Relaxed crystal structures

LiTiNiAl (F-43m), relaxed in r2SCAN:
{"group": "F-43m", "cell": {"a": 5.898}, "sites": [["Al", "4a", 0, 0, 0], ["Ti", "4b", 0.5, 0.5, 0.5], ["Ni", "4c", 0.25, 0.25, 0.25], ["Li", "4d", 0.75, 0.75, 0.75]]}

Li9Ti10Ni10Al11 (P-4m2), relaxed in r2SCAN:
{"group": "P-4m2", "cell": {"a": 4.179, "c": 29.655}, "sites": [["Al", "1a", 0, 0, 0], ["Ni", "1b", 0.5, 0.5, 0], ["Ni", "2e", 0, 0, 0.1024], ["Li", "2f", 0.5, 0.5, 0.1032], ["Li", "2e", 0, 0, 0.2025], ["Ni", "2f", 0.5, 0.5, 0.202], ["Ni", "2e", 0, 0, 0.3013], ["Li", "2f", 0.5, 0.5, 0.3015], ["Li", "2e", 0, 0, 0.4007], ["Ni", "2f", 0.5, 0.5, 0.4007], ["Ni", "1d", 0, 0, 0.5], ["Li", "1c", 0.5, 0.5, 0.5], ["Ti", "2g", 0, 0.5, 0.0529], ["Ti", "2g", 0, 0.5, 0.2518], ["Ti", "2g", 0, 0.5, 0.4504], ["Ti", "2g", 0, 0.5, 0.6489], ["Ti", "2g", 0, 0.5, 0.8476], ["Al", "2g", 0, 0.5, 0.1527], ["Al", "2g", 0, 0.5, 0.3511], ["Al", "2g", 0, 0.5, 0.5496], ["Al", "2g", 0, 0.5, 0.7482], ["Al", "2g", 0, 0.5, 0.9469]]}

Li7Ti10Ni10Al11 (P-4m2), relaxed in r2SCAN:
{"group": "P-4m2", "cell": {"a": 4.138, "c": 29.565}, "sites": [["Al", "1a", 0, 0, 0], ["Ni", "1b", 0.5, 0.5, 0], ["Ni", "2e", 0, 0, 0.0994], ["Li", "2e", 0, 0, 0.1993], ["Ni", "2f", 0.5, 0.5, 0.1994], ["Ni", "2e", 0, 0, 0.2994], ["Li", "2f", 0.5, 0.5, 0.2993], ["Li", "2e", 0, 0, 0.3997], ["Ni", "2f", 0.5, 0.5, 0.3997], ["Ni", "1d", 0, 0, 0.5], ["Li", "1c", 0.5, 0.5, 0.5], ["Ti", "2g", 0, 0.5, 0.0569], ["Ti", "2g", 0, 0.5, 0.2493], ["Ti", "2g", 0, 0.5, 0.4498], ["Ti", "2g", 0, 0.5, 0.6505], ["Ti", "2g", 0, 0.5, 0.8528], ["Al", "2g", 0, 0.5, 0.1496], ["Al", "2g", 0, 0.5, 0.3495], ["Al", "2g", 0, 0.5, 0.5502], ["Al", "2g", 0, 0.5, 0.7508], ["Al", "2g", 0, 0.5, 0.9462]]}

Li7Ti10Ni11Al11 (Pmm2), relaxed in r2SCAN:
{"group": "Pmm2", "cell": {"a": 4.161, "b": 4.159, "c": 29.517}, "sites": [["Al", "1a", 0, 0, 0], ["Ni", "1d", 0.5, 0.5, 0.0011], ["Ni", "1a", 0, 0, 0.1033], ["Ni", "1d", 0.5, 0.5, 0.1024], ["Li", "1a", 0, 0, 0.2028], ["Ni", "1d", 0.5, 0.5, 0.2025], ["Ni", "1a", 0, 0, 0.3019], ["Li", "1d", 0.5, 0.5, 0.3024], ["Li", "1a", 0, 0, 0.4024], ["Ni", "1d", 0.5, 0.5, 0.402], ["Ni", "1a", 0, 0, 0.502], ["Li", "1d", 0.5, 0.5, 0.5025], ["Li", "1a", 0, 0, 0.6025], ["Ni", "1d", 0.5, 0.5, 0.6021], ["Ni", "1a", 0, 0, 0.7021], ["Li", "1d", 0.5, 0.5, 0.7026], ["Li", "1a", 0, 0, 0.8024], ["Ni", "1d", 0.5, 0.5, 0.8019], ["Ni", "1a", 0, 0, 0.902], ["Ti", "1b", 0, 0.5, 0.0548], ["Al", "1c", 0.5, 0, 0.055], ["Al", "1b", 0, 0.5, 0.152], ["Ti", "1c", 0.5, 0, 0.152], ["Ti", "1b", 0, 0.5, 0.2521], ["Al", "1c", 0.5, 0, 0.2521], ["Al", "1b", 0, 0.5, 0.3522], ["Ti", "1c", 0.5, 0, 0.3522], ["Ti", "1b", 0, 0.5, 0.4524], ["Al", "1c", 0.5, 0, 0.4523], ["Al", "1b", 0, 0.5, 0.5524], ["Ti", "1c", 0.5, 0, 0.5524], ["Ti", "1b", 0, 0.5, 0.6525], ["Al", "1c", 0.5, 0, 0.6524], ["Al", "1b", 0, 0.5, 0.7526], ["Ti", "1c", 0.5, 0, 0.7525], ["Ti", "1b", 0, 0.5, 0.8541], ["Al", "1c", 0.5, 0, 0.8519], ["Al", "1b", 0, 0.5, 0.9473], ["Ti", "1c", 0.5, 0, 0.9449]]}
